Relaxed point defects in InPO4 (Cmcm)

Each is one defect in a periodic cell, named by the atoms that it adds and removes. Nearby atoms may have rearranged, and its site needn't be the most stable one. Unless it was free, the lattice is the bulk crystal's, which may come from another functional.

O in place of one P atom (In16O65P15, charge -4, atomic moments summing to 0.8 μB), loosely relaxed in r2SCAN+rVV10:
96
Lattice="10.6613 0 0 5.3306 -7.9566 -6.7763 5.3306 7.9566 -6.7763" pbc="T T T"
P 13.357 -1.208 -11.914
P 18.693 -1.116 -11.853
O 12.025 -0.424 -11.906
O 14.562 -0.208 -11.912
O 17.398 -0.242 -11.858
O 19.943 -0.174 -11.84
O 11.56 2.002 -11.558
O 13.436 -1.987 -10.623
O 18.742 -1.929 -10.578
O 10.799 1.973 -10.461
O 16.08 2.076 -10.481
In 15.921 0.079 -10.217
In 8.048 -3.976 -10.051
In 10.73 -0.169 -10.142
O 16.053 -1.952 -9.903
O 10.84 -2.197 -9.843
O 8.079 2.022 -9.761
O 13.401 2.098 -9.685
P 15.984 -2.786 -8.654
O 9.524 -3.863 -8.582
O 17.175 -3.748 -8.596
O 14.672 -3.597 -8.627
O 9.237 0.194 -8.588
O 17.356 0.296 -8.55
P 10.747 -2.968 -8.51
O 12.067 0.299 -8.513
O 14.589 0.268 -8.491
P 7.998 1.147 -8.543
P 13.312 1.202 -8.467
O 12.031 -3.86 -8.434
O 9.506 4.172 -8.388
O 6.712 4.262 -8.389
O 12.029 4.305 -8.42
P 10.726 5.152 -8.396
P 16.115 5.191 -8.366
O 14.832 4.279 -8.338
O 10.775 -2.059 -7.319
O 16.025 -2.04 -7.323
O 12.983 -6.239 -7.156
O 8.045 1.853 -7.202
O 7.725 -5.982 -7.14
O 15.562 -5.698 -7.088
O 13.356 1.944 -7.149
O 10.708 5.984 -7.134
O 16.081 6.071 -7.14
In 10.694 -7.834 -6.806
In 15.989 -7.68 -6.779
In 15.977 -0.03 -6.793
In 8.071 3.891 -6.781
In 13.609 -4.249 -6.739
In 10.175 -0.193 -6.663
In 13.373 3.978 -6.737
O 8.255 -1.528 -6.52
O 13.307 -2.049 -6.404
O 10.694 1.922 -6.365
O 5.366 2.022 -6.406
O 8.103 5.94 -6.403
O 13.372 6.031 -6.351
O 10.495 -5.872 -6.229
In 6.15 -4.32 -6.248
P 13.198 -1.185 -5.186
O 11.856 -0.405 -5.158
O 14.417 -0.153 -5.218
O 12.118 -4.346 -5.087
O 4.224 -3.975 -5.143
P 7.839 -1.328 -5.065
P 10.705 2.724 -5.085
P 5.345 2.783 -5.099
O 9.411 3.634 -5.078
O 4.091 3.702 -5.069
O 6.623 3.687 -5.102
O 11.954 3.681 -5.081
P 10.73 -5.037 -4.983
O 7.056 -3.021 -5.018
O 6.488 -0.472 -5.035
O 9.007 0.032 -4.947
O 9.657 -3.983 -4.848
O 13.363 -1.832 -3.806
O 5.364 1.957 -3.841
O 10.725 1.974 -3.78
O 8.267 -1.677 -3.598
In 2.973 -3.9 -3.514
In 8.178 -3.783 -3.379
In 5.023 -0.073 -3.438
In 10.398 -0.085 -3.394
In 7.95 3.929 -3.403
O 2.685 1.931 -2.96
O 5.292 -2.056 -2.92
O 10.806 -2.06 -2.92
O 8.029 1.912 -2.918
O 6.569 0.164 -1.859
O 11.97 0.234 -1.77
P 7.865 1.023 -1.713
O 9.106 0.099 -1.629
O 3.841 0.287 -1.593
P 2.534 1.193 -1.637

O in place of one In atom (In15O65P16, charge +1, atomic moments summing to 1.7 μB), loosely relaxed in r2SCAN+rVV10:
96
Lattice="10.6613 0 0 5.3306 -7.9566 -6.7763 5.3306 7.9566 -6.7763" pbc="T T T"
O 14.639 -0.309 -11.893
O 17.347 -0.302 -11.892
P 13.292 -1.11 -11.838
P 18.688 -1.11 -11.84
O 12.151 -0.11 -11.692
O 19.838 -0.122 -11.688
O 13.342 -1.954 -10.568
O 18.636 -1.955 -10.569
O 10.663 2.017 -10.58
O 15.99 2.03 -10.567
In 10.668 -0.082 -10.205
In 15.991 -0.028 -10.182
In 13.379 3.98 -10.146
In 18.606 3.981 -10.147
O 10.657 -2.117 -9.814
O 15.99 -2.067 -9.753
O 8.002 1.96 -9.753
O 13.319 1.96 -9.75
O 9.398 -3.782 -8.499
O 11.927 -3.779 -8.501
O 14.722 -3.761 -8.456
O 17.265 -3.76 -8.458
P 10.662 -2.867 -8.507
P 15.993 -2.848 -8.458
O 6.732 0.241 -8.487
O 9.283 0.243 -8.477
O 12.046 0.239 -8.473
O 14.595 0.244 -8.484
P 8.009 1.147 -8.473
P 13.317 1.148 -8.47
O 9.385 4.202 -8.486
O 11.939 4.204 -8.487
P 10.661 5.11 -8.49
O 14.712 4.24 -8.409
O 17.274 4.24 -8.408
P 15.993 5.109 -8.445
O 7.966 -6.014 -7.233
O 13.361 -6.015 -7.233
O 10.662 -2.072 -7.223
O 15.996 -2.052 -7.172
O 8.002 1.937 -7.18
O 13.323 1.938 -7.177
O 10.661 5.883 -7.191
O 15.992 5.874 -7.076
In 8.072 -3.975 -6.818
In 13.25 -3.978 -6.817
In 10.662 -0.022 -6.774
In 15.994 -0.004 -6.798
In 8.037 3.986 -6.75
In 13.286 3.987 -6.752
O 5.318 -7.221 -6.612
O 5.336 -5.93 -6.503
O 10.66 -5.915 -6.379
O 8.005 -1.945 -6.39
O 13.319 -1.948 -6.387
O 5.33 2.033 -6.379
O 10.66 2.036 -6.363
O 7.848 6.044 -6.36
O 13.465 6.045 -6.362
O 4.056 -4.267 -5.155
O 6.604 -4.262 -5.157
P 10.661 -5.145 -5.083
O 9.388 -4.227 -5.082
O 11.933 -4.226 -5.081
P 8.005 -1.158 -5.094
P 13.319 -1.159 -5.093
O 9.286 -0.268 -5.073
O 12.04 -0.266 -5.072
O 14.592 -0.25 -5.096
O 6.734 -0.248 -5.096
P 5.331 2.834 -5.098
P 10.661 2.829 -5.079
O 4.054 3.73 -5.089
O 6.608 3.726 -5.088
O 9.4 3.75 -5.085
O 11.927 3.746 -5.084
P 5.332 -5.064 -4.982
O 7.976 -1.972 -3.818
O 13.347 -1.97 -3.814
O 5.327 2.045 -3.797
O 10.662 2.064 -3.774
In 5.333 -0.017 -3.414
In 8.011 3.983 -3.4
In 13.316 3.98 -3.399
In 10.661 0.002 -3.315
O 5.329 -2.062 -3.005
O 10.662 -2.075 -2.951
O 2.697 1.928 -3.034
O 7.956 1.933 -3.033
O 1.458 0.196 -1.804
O 9.203 0.195 -1.807
O 3.976 0.263 -1.712
O 6.687 0.261 -1.711
P 2.667 1.117 -1.73
P 7.995 1.119 -1.733
In 5.331 -0.015 -0.018

O in place of one In atom (In15O65P16, charge -1, atomic moments summing to 1.8 μB), loosely relaxed in r2SCAN+rVV10:
96
Lattice="10.6613 0 0 5.3306 -7.9566 -6.7763 5.3306 7.9566 -6.7763" pbc="T T T"
P 13.337 -1.116 -11.817
P 18.648 -1.119 -11.814
O 14.653 -0.249 -11.837
O 17.334 -0.249 -11.837
O 19.823 -0.152 -11.685
O 12.164 -0.146 -11.694
O 10.662 1.99 -10.589
O 15.992 2.068 -10.566
O 13.372 -1.959 -10.547
O 18.609 -1.962 -10.545
In 10.667 -0.101 -10.234
In 15.993 0.007 -10.155
In 13.409 3.973 -10.139
In 18.572 3.976 -10.137
O 10.662 -2.118 -9.802
O 8.016 1.936 -9.776
O 13.304 1.935 -9.776
O 15.99 -2.035 -9.731
O 9.395 -3.778 -8.499
O 11.928 -3.779 -8.499
O 17.258 -3.743 -8.45
P 10.662 -2.871 -8.502
O 9.28 0.232 -8.475
O 12.048 0.227 -8.473
O 6.733 0.258 -8.471
O 14.594 0.261 -8.47
P 8.021 1.157 -8.476
P 13.304 1.156 -8.475
O 9.386 4.214 -8.507
O 11.935 4.212 -8.509
O 14.719 4.165 -8.477
O 17.262 4.164 -8.475
P 10.661 5.118 -8.507
O 14.726 -3.742 -8.448
P 15.992 -2.824 -8.448
P 15.991 5.125 -8.379
O 7.953 -6.01 -7.214
O 13.369 -6.009 -7.213
O 10.662 -2.075 -7.216
O 15.995 -2.03 -7.161
O 8.016 1.965 -7.201
O 13.308 1.965 -7.2
O 10.664 5.9 -7.217
O 15.989 5.794 -7.077
In 8.063 -3.977 -6.825
In 13.259 -3.976 -6.826
In 10.663 -0.029 -6.769
In 15.994 0.02 -6.784
In 7.952 4.033 -6.789
In 13.369 4.034 -6.788
In 10.664 7.931 -6.769
O 5.326 -7.257 -6.604
O 5.331 -5.948 -6.494
O 10.662 -5.914 -6.379
O 7.993 -1.952 -6.393
O 13.33 -1.951 -6.39
O 10.662 2.008 -6.396
O 5.332 2.057 -6.39
O 8.019 6.055 -6.332
O 13.308 6.056 -6.331
O 4.057 -4.283 -5.152
O 6.6 -4.281 -5.155
P 10.661 -5.13 -5.093
O 9.389 -4.215 -5.103
O 11.931 -4.212 -5.102
P 8 -1.163 -5.098
P 13.325 -1.161 -5.096
O 9.281 -0.283 -5.075
O 12.043 -0.28 -5.074
O 6.733 -0.244 -5.097
O 14.592 -0.243 -5.097
P 5.331 2.84 -5.095
P 10.662 2.797 -5.11
O 4.055 3.737 -5.085
O 6.605 3.74 -5.084
O 9.394 3.716 -5.122
O 11.929 3.718 -5.121
P 5.329 -5.096 -4.997
O 7.959 -1.98 -3.828
O 13.364 -1.977 -3.826
O 5.332 2.037 -3.819
O 10.663 2.016 -3.819
In 5.332 0.01 -3.386
In 8.035 3.969 -3.424
In 13.29 3.966 -3.424
In 10.66 -0.029 -3.263
O 5.331 -2.041 -3.018
O 2.706 1.959 -3.005
O 7.955 1.963 -3.005
O 10.662 -2.094 -2.94
O 1.475 0.19 -1.787
O 9.188 0.194 -1.787
O 3.983 0.285 -1.69
O 6.681 0.285 -1.692
P 2.664 1.137 -1.728
P 7.998 1.14 -1.728

O in place of one In atom (In15O65P16, charge -3), loosely relaxed in r2SCAN+rVV10:
96
Lattice="10.6613 0 0 5.3306 -7.9566 -6.7763 5.3306 7.9566 -6.7763" pbc="T T T"
P 18.576 -1.128 -11.862
O 17.227 -0.323 -11.93
P 13.267 -1.123 -11.814
O 14.557 -0.206 -11.832
O 12.059 -0.231 -11.741
O 19.702 -0.121 -11.743
O 18.541 -1.966 -10.577
O 13.343 -1.975 -10.547
O 10.633 2.06 -10.541
O 16.027 2.06 -10.49
In 10.562 -0.048 -10.336
In 18.634 -3.974 -10.151
In 15.986 -0.02 -10.218
In 13.32 -3.98 -10.143
In 13.309 4.012 -10.108
In 18.54 4.042 -10.075
O 10.588 -2.082 -9.75
O 13.314 1.957 -9.767
O 15.938 -2.039 -9.742
O 8.003 1.98 -9.735
O 11.879 -3.771 -8.46
O 17.223 -3.75 -8.509
P 10.606 -2.857 -8.457
P 15.966 -2.84 -8.465
O 6.724 0.248 -8.497
O 9.263 0.24 -8.483
O 12.029 0.226 -8.529
O 14.578 0.237 -8.51
P 13.292 1.138 -8.502
P 8.004 1.16 -8.469
O 14.679 4.159 -8.457
P 10.655 5.117 -8.452
O 9.339 -3.765 -8.428
O 14.678 -3.72 -8.438
O 17.227 4.126 -8.419
O 9.354 4.248 -8.427
O 11.9 4.171 -8.386
P 15.961 5.101 -8.344
O 8.634 -6.336 -7.395
O 13.382 -6.016 -7.238
O 10.659 -2.053 -7.181
O 16.004 -2.044 -7.179
O 7.988 1.935 -7.17
O 13.297 1.906 -7.194
O 10.663 5.99 -7.228
O 15.973 5.773 -7.046
In 7.901 -4.286 -6.77
In 10.702 -0.009 -6.81
In 15.978 0.009 -6.842
O 6.575 -5.911 -6.69
In 13.249 -4.026 -6.748
In 7.941 4.008 -6.743
In 13.357 3.973 -6.745
O 5.186 -5.523 -6.371
O 8.039 -2.171 -6.354
O 13.314 -1.974 -6.395
O 10.635 2.025 -6.401
O 5.32 2.051 -6.415
O 10.869 -5.901 -6.274
O 8.033 6.031 -6.324
O 13.303 5.993 -6.345
P 8.06 -1.26 -5.158
O 9.325 -0.357 -5.154
O 6.795 -0.316 -5.227
O 14.636 -0.282 -5.156
O 9.312 -4.349 -5.069
P 13.335 -1.153 -5.118
O 12.075 -0.239 -5.109
P 5.327 2.789 -5.09
P 10.644 2.782 -5.091
O 6.588 3.706 -5.061
O 9.382 3.706 -5.082
O 11.92 3.683 -5.084
P 10.668 -5.119 -5.009
O 11.849 -4.095 -5.001
O 4.054 3.686 -5.05
P 5.254 -4.948 -4.918
O 3.915 -4.169 -4.948
O 6.477 -4.017 -4.876
O 5.353 1.929 -3.859
O 8 -1.916 -3.79
O 13.344 -1.918 -3.822
O 10.635 1.965 -3.828
In 5.519 -0.132 -3.497
In 10.66 -0.062 -3.243
O 2.724 1.945 -3.066
O 5.39 -2.169 -3.029
O 7.947 1.962 -3.014
O 10.669 -2.132 -2.914
O 3.985 -0.057 -2.08
O 1.534 0.139 -1.858
P 2.798 0.954 -1.915
O 9.128 0.13 -1.844
O 6.635 0.322 -1.69
P 7.996 1.12 -1.736
In 5.092 0.099 -0.103

O in place of one In atom (In15O65P16, charge -2, atomic moments summing to 0.9 μB), loosely relaxed in r2SCAN+rVV10:
96
Lattice="10.6613 0 0 5.3306 -7.9566 -6.7763 5.3306 7.9566 -6.7763" pbc="T T T"
P 13.323 -1.122 -11.806
P 18.649 -1.119 -11.806
O 14.653 -0.27 -11.828
O 17.338 -0.238 -11.833
O 19.819 -0.175 -11.686
O 12.174 -0.147 -11.69
O 15.974 2.098 -10.568
O 13.357 -1.987 -10.548
O 18.57 -1.981 -10.549
O 10.625 2.037 -10.427
In 10.667 -0.093 -10.262
In 15.998 0.048 -10.159
In 13.408 3.95 -10.152
In 18.577 3.948 -10.149
O 10.633 -2.115 -9.764
O 7.976 1.909 -9.768
O 13.305 1.914 -9.766
O 15.95 -1.987 -9.744
O 9.395 -3.798 -8.455
O 11.935 -3.774 -8.477
O 14.736 -3.731 -8.485
O 17.293 -3.665 -8.53
P 10.656 -2.88 -8.469
P 15.994 -2.804 -8.485
O 9.269 0.221 -8.465
O 12.052 0.211 -8.463
O 14.596 0.258 -8.456
P 8.012 1.141 -8.462
P 13.301 1.145 -8.463
O 14.721 4.118 -8.485
O 17.272 4.142 -8.477
O 9.391 4.194 -8.51
O 11.941 4.212 -8.503
P 10.66 5.104 -8.502
O 6.725 0.239 -8.448
P 15.989 5.089 -8.388
O 16.177 -5.555 -7.28
O 7.945 -6.068 -7.215
O 13.397 -6.029 -7.224
O 10.665 -2.08 -7.187
O 15.996 -2.055 -7.17
O 8.016 1.96 -7.193
O 13.296 1.958 -7.19
O 10.646 5.88 -7.209
O 15.974 5.751 -7.082
In 7.961 -4.035 -6.827
In 13.309 -4.01 -6.819
In 10.662 -0.036 -6.772
In 15.984 -0.009 -6.773
In 7.971 4.037 -6.79
In 13.369 4.037 -6.794
In 10.663 7.914 -6.76
O 10.665 -5.933 -6.378
O 7.973 -1.995 -6.378
O 13.351 -1.972 -6.385
O 5.326 2.03 -6.396
O 10.656 2.001 -6.405
O 8.012 6.046 -6.324
O 13.282 6.045 -6.322
O 5.279 -6.229 -6.14
P 10.651 -5.123 -5.112
O 4.053 -4.283 -5.088
O 6.596 -4.314 -5.075
O 9.372 -4.223 -5.136
O 11.925 -4.214 -5.12
P 8.002 -1.19 -5.095
P 13.327 -1.181 -5.091
O 6.736 -0.262 -5.097
O 9.282 -0.315 -5.084
O 12.05 -0.298 -5.082
O 14.6 -0.266 -5.082
P 5.337 2.823 -5.109
P 10.669 2.782 -5.111
O 4.073 3.735 -5.102
O 6.617 3.708 -5.097
O 9.406 3.709 -5.119
O 11.944 3.684 -5.118
P 5.315 -5.142 -4.914
O 7.952 -1.993 -3.817
O 13.355 -1.997 -3.823
O 5.319 2.026 -3.828
O 10.652 1.983 -3.833
In 5.361 0.001 -3.373
In 8.025 3.95 -3.419
In 13.344 3.958 -3.427
In 10.671 -0.058 -3.241
O 5.324 -2.057 -3.012
O 10.65 -2.135 -2.953
O 7.937 1.946 -2.999
O 2.697 1.955 -2.991
O 1.546 0.082 -1.847
O 9.161 0.129 -1.826
O 4.017 0.289 -1.695
O 6.682 0.27 -1.674
P 2.663 1.085 -1.742
P 8.018 1.103 -1.729

P in place of one O atom (In16O63P17, charge +1), loosely relaxed in r2SCAN+rVV10:
96
Lattice="10.6613 0 0 5.3306 -7.9566 -6.7763 5.3306 7.9566 -6.7763" pbc="T T T"
In 15.99 -0.016 -13.475
P 18.649 -1.167 -11.82
P 13.353 -1.136 -11.798
O 19.947 -0.303 -11.812
O 12.075 -0.237 -11.774
O 14.607 -0.206 -11.812
O 17.409 -0.207 -11.821
O 10.596 2.039 -10.662
O 15.995 2.119 -10.586
O 18.63 -1.966 -10.541
O 13.36 -1.939 -10.526
In 13.296 3.938 -10.194
In 10.643 -0.002 -10.136
In 16.012 0.088 -10.126
O 10.671 -2.072 -9.755
O 15.987 -1.954 -9.776
O 8.011 1.945 -9.761
O 13.273 1.908 -9.781
O 9.379 -3.779 -8.483
O 11.918 -3.809 -8.477
O 17.251 -3.662 -8.512
O 14.668 -3.609 -8.489
P 10.65 -2.87 -8.479
P 15.983 -2.743 -8.494
O 9.264 0.237 -8.462
O 12.044 0.217 -8.463
O 14.601 0.277 -8.456
P 13.305 1.147 -8.468
P 8.005 1.173 -8.459
O 14.689 4.117 -8.512
O 17.254 4.116 -8.48
O 11.909 4.248 -8.499
O 9.369 4.289 -8.499
P 15.969 4.999 -8.498
P 10.654 5.179 -8.468
O 6.722 0.283 -8.444
O 7.733 -6.034 -7.191
O 13.858 -6.011 -7.213
O 10.682 -2.098 -7.177
O 16.004 -1.992 -7.184
O 8.027 1.967 -7.176
O 13.289 1.951 -7.191
O 15.96 5.711 -7.155
P 15.737 -5.875 -7.133
O 10.658 5.919 -7.148
In 7.988 -3.935 -6.831
In 13.247 -3.81 -6.804
In 10.651 -0.034 -6.774
In 8.019 4.008 -6.776
In 13.294 3.987 -6.787
In 5.337 0.033 -6.746
In 5.434 7.674 -6.726
O 10.713 -5.9 -6.396
O 7.972 -1.903 -6.395
O 13.379 -1.801 -6.407
O 10.645 2.008 -6.374
O 5.341 2.071 -6.36
O 13.298 6.024 -6.351
O 7.984 6.059 -6.334
O 6.557 -4.235 -5.153
P 5.239 -5.061 -5.122
P 10.651 -5.087 -5.121
O 9.351 -4.223 -5.146
O 11.913 -4.154 -5.13
O 14.635 -4.152 -5.091
P 7.99 -1.156 -5.078
P 13.354 -1.083 -5.074
O 9.287 -0.284 -5.068
O 12.062 -0.208 -5.082
P 10.654 2.789 -5.083
P 5.333 2.881 -5.086
O 9.388 3.715 -5.079
O 11.921 3.707 -5.091
O 4.046 3.762 -5.091
O 6.603 3.793 -5.095
O 6.741 -0.212 -5.04
O 14.612 -0.164 -5.03
O 7.973 -1.992 -3.821
O 13.336 -1.929 -3.826
O 10.658 1.999 -3.792
O 5.36 2.122 -3.772
In 13.274 -3.963 -3.382
In 10.713 -0.071 -3.408
In 13.296 3.947 -3.413
In 7.999 3.978 -3.416
In 5.345 0.104 -3.343
O 10.67 -2.129 -2.978
O 2.653 1.914 -2.978
O 8.053 1.942 -2.97
O 5.344 -1.923 -2.939
O 9.194 0.009 -1.856
O 1.515 0.039 -1.793
P 8.109 1.076 -1.751
P 2.639 1.108 -1.702
O 4.003 0.364 -1.602
O 6.739 0.428 -1.532

P in place of one O atom (In16O63P17, charge +3), loosely relaxed in r2SCAN+rVV10:
96
Lattice="10.6613 0 0 5.3306 -7.9566 -6.7763 5.3306 7.9566 -6.7763" pbc="T T T"
In 15.962 0.002 -13.461
P 18.641 -1.219 -11.867
O 19.966 -0.361 -11.91
P 13.352 -1.207 -11.807
O 12.064 -0.301 -11.813
O 14.599 -0.27 -11.8
O 17.414 -0.243 -11.836
O 10.542 1.885 -11.347
O 18.616 -1.989 -10.565
O 13.369 -2.006 -10.525
O 15.981 2.019 -10.523
In 10.641 0.076 -10.193
In 16.015 -0.025 -10.139
O 10.68 -2.02 -9.794
O 13.143 1.91 -9.808
O 8.123 1.957 -9.786
O 15.922 -2.102 -9.698
O 11.976 -3.792 -8.556
P 10.68 -2.85 -8.554
O 14.675 4.062 -8.576
O 9.426 -3.772 -8.529
O 9.294 0.214 -8.502
O 12.018 0.187 -8.496
O 6.743 0.26 -8.51
O 14.587 0.271 -8.515
P 13.277 1.128 -8.509
P 8.031 1.154 -8.503
O 17.244 4.063 -8.517
O 11.888 4.237 -8.474
O 9.371 4.292 -8.476
P 15.953 4.936 -8.499
O 6.672 -3.706 -8.382
P 16.131 -2.735 -8.369
P 10.652 5.191 -8.435
O 14.91 -3.87 -8.163
P 15.479 -5.356 -7.546
O 13.842 -5.84 -7.238
O 10.78 -2.163 -7.191
O 8.018 1.912 -7.196
O 13.282 1.904 -7.212
O 7.845 -5.977 -7.093
O 16.068 -1.93 -7.124
O 15.929 5.543 -7.101
O 10.651 5.937 -7.125
In 8.171 -3.911 -6.773
In 10.646 -0.051 -6.778
In 5.348 0.119 -6.773
In 7.999 3.949 -6.8
In 13.311 3.932 -6.8
In 12.906 -3.664 -6.675
In 5.441 7.51 -6.723
O 8.06 -1.874 -6.394
O 13.416 -1.718 -6.421
O 10.643 1.989 -6.363
O 5.329 2.126 -6.398
O 13.281 5.965 -6.387
O 10.761 -5.869 -6.338
O 7.968 6 -6.346
P 5.178 -4.818 -5.372
O 6.496 -4.048 -5.228
O 14.563 -3.99 -5.123
P 8.009 -1.126 -5.07
P 13.369 -1.014 -5.068
O 6.747 -0.202 -5.058
O 12.058 -0.171 -5.074
P 10.66 2.774 -5.079
P 5.325 2.876 -5.088
O 4.031 3.736 -5.068
O 9.378 3.687 -5.078
O 11.924 3.694 -5.087
O 6.589 3.794 -5.108
P 10.627 -5.137 -5.012
O 9.33 -4.276 -5.038
O 11.84 -4.136 -4.964
O 9.309 -0.253 -5.032
O 14.621 -0.095 -5.037
O 7.984 -1.962 -3.81
O 13.339 -1.87 -3.826
O 10.668 2.015 -3.763
O 5.395 2.099 -3.783
In 7.957 3.896 -3.489
In 7.882 -3.991 -3.404
In 10.733 -0.048 -3.374
In 13.313 3.909 -3.424
In 2.654 -3.918 -3.34
In 5.324 0.079 -3.35
O 8.141 1.881 -2.953
O 10.675 -2.075 -2.893
O 5.349 -1.928 -2.92
O 2.594 1.893 -2.896
P 8.12 1.066 -1.697
O 1.406 0.143 -1.577
O 9.276 0.056 -1.623
O 3.958 0.324 -1.577
P 2.631 1.144 -1.584
O 6.761 0.438 -1.488

P in place of one O atom (In16O63P17, charge +5), loosely relaxed in r2SCAN+rVV10:
96
Lattice="10.6613 0 0 5.3306 -7.9566 -6.7763 5.3306 7.9566 -6.7763" pbc="T T T"
P 13.405 -1.143 -11.86
P 18.661 -1.109 -11.858
O 12.101 -0.26 -11.861
O 14.677 -0.219 -11.859
O 17.379 -0.205 -11.859
O 19.927 -0.15 -11.856
O 13.459 -1.914 -10.555
O 18.641 -1.89 -10.561
O 10.654 2.052 -10.56
O 15.959 2.053 -10.538
In 13.401 -3.954 -10.183
In 10.706 -0.085 -10.168
In 16.035 -0.024 -10.158
In 18.411 4.006 -10.117
In 13.665 3.836 -10.021
O 10.697 -2.097 -9.912
O 13.245 1.847 -9.873
O 7.981 1.942 -9.794
O 16.063 -1.909 -9.25
O 11.962 4.202 -8.755
P 10.685 5.046 -8.776
O 9.405 4.227 -8.715
O 9.456 -3.774 -8.625
O 11.954 -3.741 -8.574
P 10.699 -2.82 -8.599
O 9.26 0.228 -8.514
O 12.033 0.218 -8.485
O 14.559 0.224 -8.528
P 13.284 1.135 -8.531
P 8.011 1.176 -8.479
O 6.698 0.307 -8.404
O 6.617 4.207 -8.367
O 14.78 4.187 -8.321
P 16.029 5.134 -8.344
O 6.636 -3.753 -8.181
O 14.739 -3.735 -8.224
P 16.018 -2.914 -8.164
O 10.735 6.052 -7.69
O 10.666 -2.041 -7.3
O 13.351 1.987 -7.286
O 8.092 1.982 -7.204
O 7.907 -6.109 -7.067
O 13.307 -6.017 -7.147
O 16.029 5.856 -7.03
In 8.349 -4.126 -6.92
In 15.825 0.226 -6.857
In 13.081 -3.954 -6.824
In 10.662 0.026 -6.825
In 8.066 4.002 -6.758
In 5.371 7.868 -6.773
In 10.705 7.937 -6.783
O 5.326 -2.088 -6.677
In 13.305 4.01 -6.744
O 5.316 -5.908 -6.382
O 10.62 -5.898 -6.402
O 8.146 -2.108 -6.363
O 13.331 -1.928 -6.369
O 10.722 2.051 -6.38
O 5.43 2.156 -6.363
O 8.129 6.043 -6.389
O 13.313 6.067 -6.378
P 4.797 -5.465 -5.083
P 10.641 -5.178 -5.079
O 9.34 -4.274 -5.077
O 14.534 -4.286 -5.083
O 11.841 -4.186 -5.082
P 5.957 -2.43 -5.085
P 8.206 -1.323 -5.079
P 13.279 -1.134 -5.083
O 6.583 -0.819 -5.083
O 11.995 -0.256 -5.082
O 9.203 -0.196 -5.084
O 14.587 -0.215 -5.084
P 10.693 2.823 -5.083
P 5.384 2.966 -5.082
O 9.435 3.746 -5.084
O 4.06 3.783 -5.081
O 11.942 3.782 -5.082
O 6.642 3.872 -5.081
O 8.151 -2.097 -3.789
O 13.336 -1.926 -3.797
O 10.72 2.05 -3.787
O 5.431 2.151 -3.804
O 5.328 -2.087 -3.485
In 13.304 4.009 -3.42
In 10.659 0.026 -3.34
In 5.158 0.222 -3.307
O 8.094 1.983 -2.96
O 10.673 -2.04 -2.865
O 2.687 1.986 -2.877
O 6.695 0.307 -1.764
O 1.368 0.218 -1.679
O 9.256 0.224 -1.65
P 8.009 1.175 -1.687
O 3.895 0.226 -1.634
P 2.619 1.135 -1.632

P in place of one O atom (In16O63P17, charge -1), loosely relaxed in r2SCAN+rVV10:
96
Lattice="10.6613 0 0 5.3306 -7.9566 -6.7763 5.3306 7.9566 -6.7763" pbc="T T T"
P 13.325 -1.163 -11.858
P 18.658 -1.143 -11.857
O 12.057 -0.253 -11.858
O 19.944 -0.262 -11.857
O 14.589 -0.245 -11.859
O 17.403 -0.214 -11.857
O 13.302 -1.955 -10.57
O 18.648 -1.929 -10.567
O 10.658 1.961 -10.564
O 16.044 2.049 -10.575
In 10.683 -0.045 -10.154
In 16 0.013 -10.167
In 18.532 3.951 -10.146
O 15.935 -2.057 -9.919
O 10.65 -2.075 -9.773
O 8.022 1.933 -9.699
O 13.362 1.981 -9.725
O 17.202 -3.739 -8.602
P 15.958 -2.804 -8.601
O 11.874 -3.819 -8.512
O 14.67 -3.692 -8.501
P 10.648 -2.842 -8.47
O 6.751 0.22 -8.471
O 12.093 0.242 -8.466
O 14.634 0.266 -8.463
P 13.357 1.171 -8.461
O 14.664 4.281 -8.516
P 15.979 5.115 -8.47
O 9.331 -3.674 -8.424
O 9.302 0.221 -8.446
P 8.026 1.121 -8.434
O 17.206 4.139 -8.428
O 9.341 4.263 -8.441
O 11.873 4.221 -8.34
P 10.627 5.154 -8.342
O 16.02 -1.933 -7.382
O 8.037 -5.972 -7.217
O 13.355 -6.021 -7.242
O 10.789 -2.039 -7.2
O 13.352 1.933 -7.151
O 15.98 5.882 -7.167
O 8.009 1.894 -7.133
O 10.604 5.901 -7.024
In 10.672 -7.943 -6.772
In 13.202 -4.003 -6.795
In 7.884 -3.898 -6.762
In 5.384 0.025 -6.772
In 10.711 0.008 -6.775
In 7.999 3.951 -6.767
In 13.324 3.983 -6.775
In 5.35 7.912 -6.784
O 5.33 -5.996 -6.374
O 10.716 -5.907 -6.366
O 13.444 -1.982 -6.367
O 8.198 -1.712 -6.399
O 5.328 2.069 -6.375
O 10.717 2.062 -6.378
O 7.971 5.999 -6.367
O 13.318 6.029 -6.372
P 5.114 -5.223 -5.081
P 10.621 -5.104 -5.083
O 14.3 -4.683 -5.082
O 9.333 -4.267 -5.083
O 11.813 -4.094 -5.082
P 6.136 -3.425 -5.08
P 13.406 -1.188 -5.082
P 8.118 -0.979 -5.082
O 12.117 -0.304 -5.082
O 14.656 -0.245 -5.082
O 6.781 -0.137 -5.083
O 9.356 -0.012 -5.081
P 10.69 2.838 -5.083
P 5.329 2.851 -5.083
O 9.392 3.714 -5.083
O 4.065 3.767 -5.083
O 6.606 3.751 -5.083
O 11.942 3.772 -5.082
O 13.443 -1.985 -3.799
O 8.199 -1.714 -3.767
O 5.328 2.07 -3.791
O 10.718 2.061 -3.788
In 7.888 -3.9 -3.403
In 5.385 0.026 -3.392
In 10.713 0.009 -3.389
In 7.997 3.953 -3.399
In 13.325 3.981 -3.389
O 10.788 -2.039 -2.964
O 2.691 1.931 -3.014
O 8.01 1.896 -3.032
O 5.354 -1.933 -2.787
O 1.43 0.246 -1.695
O 6.753 0.222 -1.694
O 9.303 0.224 -1.718
O 3.973 0.265 -1.699
P 8.027 1.124 -1.73
P 2.697 1.172 -1.702
